Relaxed structures from a DFT study of SiMe3(OMe) adsorbed on Si(100)-(2×1), with one H on each dimer atom

They can include metastable forms and reference structures, such as a clean host or a free molecule. Learned potentials proposed many of the starting structures, and made any amorphous part.

A slab (C4H36OSi57), relaxed in r2SCAN+rVV10 with the first 32 atoms held:
98
Lattice="10.8715 0 0 0 10.8715 0 0 0 31" pbc="T T F"
H 0.806 0.806 5.006
H 6.239 0.804 5
H 1.912 1.912 5.006
H 7.35 1.914 5
H 3.524 3.524 5.006
H 8.957 3.522 5
H 4.63 4.63 5.006
H 10.068 4.632 5
H 0.804 6.239 5
H 6.242 6.242 5.006
H 7.348 7.348 5.006
H 1.914 7.35 5
H 3.522 8.957 5
H 8.959 8.959 5.006
H 4.632 10.068 5
H 10.066 10.066 5.006
Si 0 0 5.928
Si 5.436 0 5.928
Si 2.718 2.718 5.928
Si 8.154 2.718 5.928
Si 0 5.436 5.928
Si 5.436 5.436 5.928
Si 2.718 8.154 5.928
Si 8.154 8.154 5.928
Si 4.077 1.359 7.287
Si 9.513 1.359 7.287
Si 1.359 4.077 7.287
Si 6.795 4.077 7.287
Si 4.077 6.795 7.287
Si 9.513 6.795 7.287
Si 1.359 9.513 7.287
Si 6.795 9.513 7.287
Si 8.132 0.023 8.645
Si 5.459 2.696 8.644
Si 10.848 2.741 8.643
Si 8.177 5.413 8.643
Si 2.695 5.46 8.645
Si 0.024 8.131 8.644
Si 5.412 8.177 8.643
Si 2.741 10.847 8.642
Si 1.359 1.356 9.915
Si 4.078 4.079 9.918
Si 6.795 6.794 9.916
Si 9.515 9.513 9.919
Si 6.795 1.36 10.084
Si 9.513 4.078 10.083
Si 1.36 6.797 10.086
Si 4.075 9.511 10.084
Si 0.003 -0.001 11.237
Si 2.718 2.715 11.227
Si 5.437 5.438 11.236
Si 8.154 8.152 11.231
Si 5.434 -0.001 11.482
Si 8.155 2.72 11.484
Si -0.001 5.436 11.484
Si 2.718 8.155 11.491
Si 9.591 1.286 12.725
Si 3.999 1.435 12.721
Si 1.435 3.997 12.716
Si 6.72 4.154 12.726
Si 4.153 6.718 12.731
Si 9.435 6.871 12.726
Si 6.87 9.436 12.719
Si 1.284 9.591 12.737
Si 2.212 0.514 13.949
Si 0.507 2.216 13.945
Si 4.93 3.221 13.94
Si 3.225 4.918 13.934
Si 7.647 5.942 13.948
Si 5.947 7.648 13.943
Si 10.355 8.666 13.942
Si 8.655 10.369 13.938
H 2.598 0.15 15.343
H 0.13 2.6 15.338
H 5.303 2.844 15.336
H 2.839 5.263 15.329
H 8.025 5.567 15.344
H 5.582 8.038 15.338
H 10.709 8.291 15.341
H 8.276 10.742 15.334
H 2.61 7.776 15.661
H 0.413 5.668 16.275
C 2.57 8.091 16.708
H 4.834 5.963 16.758
H 1.876 8.933 16.771
H 3.56 8.467 16.98
C 0.393 5.979 17.322
H 10.448 6.696 17.442
C 4.497 5.618 17.744
O 3.097 5.448 17.772
Si 2.024 6.707 17.841
H 4.967 4.654 17.949
H 0.159 5.099 17.927
H 4.844 6.338 18.496
C 1.938 7.359 19.588
H 1.228 8.187 19.666
H 2.909 7.73 19.927
H 1.62 6.579 20.283

A slab (C4H36OSi57), relaxed in r2SCAN+rVV10 with the first 32 atoms held:
98
Lattice="10.8715 0 0 0 10.8715 0 0 0 31" pbc="T T F"
H 0.806 0.806 5.006
H 6.239 0.804 5
H 1.912 1.912 5.006
H 7.35 1.914 5
H 3.524 3.524 5.006
H 8.957 3.522 5
H 4.63 4.63 5.006
H 10.068 4.632 5
H 0.804 6.239 5
H 6.242 6.242 5.006
H 7.348 7.348 5.006
H 1.914 7.35 5
H 3.522 8.957 5
H 8.959 8.959 5.006
H 4.632 10.068 5
H 10.066 10.066 5.006
Si 0 0 5.928
Si 5.436 0 5.928
Si 2.718 2.718 5.928
Si 8.154 2.718 5.928
Si 0 5.436 5.928
Si 5.436 5.436 5.928
Si 2.718 8.154 5.928
Si 8.154 8.154 5.928
Si 4.077 1.359 7.287
Si 9.513 1.359 7.287
Si 1.359 4.077 7.287
Si 6.795 4.077 7.287
Si 4.077 6.795 7.287
Si 9.513 6.795 7.287
Si 1.359 9.513 7.287
Si 6.795 9.513 7.287
Si 8.131 0.023 8.644
Si 5.459 2.695 8.645
Si 10.849 2.743 8.642
Si 8.178 5.413 8.644
Si 2.694 5.459 8.644
Si 0.023 8.13 8.645
Si 5.413 8.177 8.642
Si 2.741 10.849 8.643
Si 1.36 1.363 9.915
Si 4.075 4.077 9.919
Si 6.796 6.795 9.916
Si 9.512 9.511 9.918
Si 6.796 1.359 10.084
Si 9.516 4.079 10.085
Si 1.358 6.792 10.086
Si 4.078 9.512 10.082
Si 0.001 0.004 11.226
Si 2.716 2.72 11.237
Si 5.437 5.437 11.23
Si 8.153 8.152 11.236
Si 8.157 2.719 11.482
Si 0.001 5.435 11.493
Si 2.719 8.152 11.482
Si 5.436 10.87 11.482
Si 9.592 1.283 12.722
Si 4.001 1.431 12.723
Si 1.435 3.998 12.739
Si 6.721 4.155 12.719
Si 4.155 6.718 12.724
Si 9.436 6.872 12.733
Si 6.87 9.437 12.726
Si 1.284 9.592 12.713
Si 2.213 0.5 13.943
Si 0.509 2.201 13.95
Si 4.938 3.218 13.937
Si 3.239 4.921 13.941
Si 7.64 5.943 13.946
Si 5.94 7.649 13.946
Si 10.367 8.672 13.932
Si 8.661 10.368 13.94
H 2.592 0.116 15.335
H 0.129 2.561 15.346
H 5.315 2.845 15.333
H 2.892 5.294 15.343
H 7.999 5.557 15.342
H 5.559 8.024 15.342
H 10.758 8.328 15.326
H 8.288 10.742 15.336
H 10.754 5.778 15.608
H 2.177 7.626 16.054
C 10.848 5.418 16.637
H 0.95 4.932 16.732
H 10.086 4.649 16.787
H 8.715 7.911 16.807
C 2.145 7.839 17.13
H 2.711 8.752 17.318
O 0.816 8.034 17.566
H 2.64 7.013 17.655
C 8.941 7.546 17.811
Si 10.641 6.792 17.889
H 8.173 6.818 18.084
H 8.863 8.392 18.498
C 0.116 6.11 19.591
H 1.14 5.736 19.668
H 10.318 5.28 19.83
H 10.857 6.878 20.356

A slab (C4H36OSi57), relaxed in r2SCAN+rVV10 with the first 32 atoms held:
98
Lattice="10.8715 0 0 0 10.8715 0 0 0 31" pbc="T T F"
H 0.806 0.806 5.006
H 6.239 0.804 5
H 1.912 1.912 5.006
H 7.35 1.914 5
H 3.524 3.524 5.006
H 8.957 3.522 5
H 4.63 4.63 5.006
H 10.068 4.632 5
H 0.804 6.239 5
H 6.242 6.242 5.006
H 7.348 7.348 5.006
H 1.914 7.35 5
H 3.522 8.957 5
H 8.959 8.959 5.006
H 4.632 10.068 5
H 10.066 10.066 5.006
Si 0 0 5.928
Si 5.436 0 5.928
Si 2.718 2.718 5.928
Si 8.154 2.718 5.928
Si 0 5.436 5.928
Si 5.436 5.436 5.928
Si 2.718 8.154 5.928
Si 8.154 8.154 5.928
Si 4.077 1.359 7.287
Si 9.513 1.359 7.287
Si 1.359 4.077 7.287
Si 6.795 4.077 7.287
Si 4.077 6.795 7.287
Si 9.513 6.795 7.287
Si 1.359 9.513 7.287
Si 6.795 9.513 7.287
Si 8.13 0.023 8.644
Si 5.457 2.695 8.644
Si 10.849 2.742 8.644
Si 8.18 5.412 8.642
Si 2.694 5.459 8.644
Si 0.023 8.128 8.643
Si 5.413 8.178 8.643
Si 2.741 10.851 8.644
Si 1.361 1.363 9.92
Si 4.072 4.075 9.92
Si 6.8 6.796 9.913
Si 9.512 9.509 9.915
Si 6.793 1.36 10.083
Si 9.516 4.079 10.086
Si 1.356 6.792 10.086
Si 4.077 9.515 10.082
Si 2.712 2.723 11.247
Si 5.441 5.436 11.22
Si 8.156 8.152 11.236
Si 0.001 10.868 11.225
Si 5.434 0.003 11.486
Si 8.155 2.718 11.48
Si 0.001 5.434 11.496
Si 2.717 8.155 11.479
Si 9.593 1.281 12.713
Si 3.999 1.436 12.733
Si 6.719 4.155 12.716
Si 4.156 6.717 12.705
Si 9.435 6.871 12.736
Si 6.87 9.438 12.724
Si 1.283 9.59 12.721
Si 1.43 4.001 12.752
Si 2.206 0.505 13.947
Si 4.934 3.23 13.941
Si 3.237 4.938 13.94
Si 7.635 5.946 13.942
Si 5.934 7.648 13.934
Si 10.364 8.668 13.944
Si 8.661 10.37 13.937
Si 0.497 2.2 13.956
H 2.581 0.109 15.338
H 0.08 2.529 15.344
H 5.332 2.859 15.331
H 2.901 5.363 15.325
H 7.987 5.568 15.342
H 5.549 8.02 15.329
H 10.747 8.307 15.341
H 8.286 10.752 15.332
H 0.358 5.538 15.695
H 10.044 4.485 16.469
C 10.791 5.258 16.657
H 3.392 1.935 17
O 2.006 3.431 17.072
H 10.27 6.135 17.051
H 2.897 6.449 17.407
C 3.122 2.774 17.643
H 3.986 3.443 17.715
Si 1.216 4.664 17.849
C 2.412 6.03 18.291
H 2.896 2.383 18.642
H 1.889 6.844 18.801
H 3.196 5.677 18.967
H 10.617 3.189 19.195
C 0.422 4.019 19.412
H 10.711 4.804 19.901
H 1.163 3.668 20.134

The free adsorbate (C4H12OSi), relaxed in r2SCAN+rVV10:
18
C4H12OSi
Si -0.361 -0.022 -0.067
C 0.095 1.368 -1.229
H -0.636 2.178 -1.17
H 0.126 1.022 -2.264
H 1.071 1.796 -0.989
C -2.017 -0.743 -0.503
H -2.273 -1.564 0.168
H -2.807 0.008 -0.433
H -2.015 -1.133 -1.523
C -0.342 0.611 1.691
H -1.087 1.4 1.828
H 0.628 1.034 1.96
H -0.569 -0.186 2.401
C 2.087 -1.141 0.038
O 0.706 -1.274 -0.23
H 2.549 -0.367 -0.586
H 2.573 -2.092 -0.181
H 2.271 -0.894 1.09
